Hg3Zn3As2PBr3 (P1)

Hg3Zn3As2PBr3 was built from HgZnPBr (Pmm2; itself a randomly generated crystal) by replacing 66.7% of the P by As in an ordered pattern.

We optimised the atoms and lattice with plane-wave r2SCAN in our DFT code. We then ran the hybrid HSE06@PBE (GPAW) on the result. For comparison we relaxed it with PBEsol (our DFT code).

Computing times, on virtual CPUs of a shared Intel Xeon (Granite Rapids) server
Method | k-points | One run
r2SCAN (our DFT code) | 5×4×3 | 4.2 min on 2 CPUs
r2SCAN (VASP) | 5×4×3 | not given
PBEsol (our DFT code) | 5×4×3 | 2.6 min on 2 CPUs
HSE06@PBE (GPAW) | 3×2×2 | not given
One run is the wall time to compute the 12-atom cell from scratch, at fixed geometry with those k-points, plus any analysis of its bands, orbitals and charges, which differs between methods.

The HSE06@PBE k-mesh misses a band edge, which was reached by a step of 0.23 eV along the r2SCAN bands. Spin-orbit coupling is left out of the properties listed below, though the crystal holds Hg. The formation energy's elemental references include the Br2 molecule and orthorhombic P.

data_Hg3Zn3As2PBr3
_symmetry_space_group_name_H-M 'P1'
_symmetry_Int_Tables_number 1
_cell_length_a 6.184
_cell_length_b 7.186
_cell_length_c 8.499
_cell_angle_alpha 74.6
_cell_angle_beta 86.93
_cell_angle_gamma 66.5
loop_
_atom_site_label
_atom_site_fract_x
_atom_site_fract_y
_atom_site_fract_z
As1 0.4364 0.6327 0.0641
P1 0.7675 0.9649 0.7324
As2 0.0994 0.2959 0.4003
Zn1 0.544 0.9267 0.9565
Zn2 0.8648 0.2524 0.6311
Zn3 0.2059 0.5914 0.2974
Br1 0.1242 0.2545 0.8738
Br2 0.4559 0.5867 0.5458
Br3 0.7896 0.9195 0.2105
Hg1 0.8316 0.3393 0.1685
Hg2 0.1493 0.6918 0.8407
Hg3 0.4953 0.0167 0.5151

Property | Method and value
Band gap (eV) | r2SCAN gives 1.18, HSE06@PBE gives 1.50, PBEsol gives 0.71
Formation energy (eV/atom) | r2SCAN gives −0.416, PBEsol gives −0.307
Volume per atom (Å³) | r2SCAN gives 27.78, PBEsol gives 26.99
Bulk modulus (GPa) | PBEsol gives 38

In r2SCAN the gap is indirect.

At 0 K, PBEsol finds no imaginary vibration at the zone centre.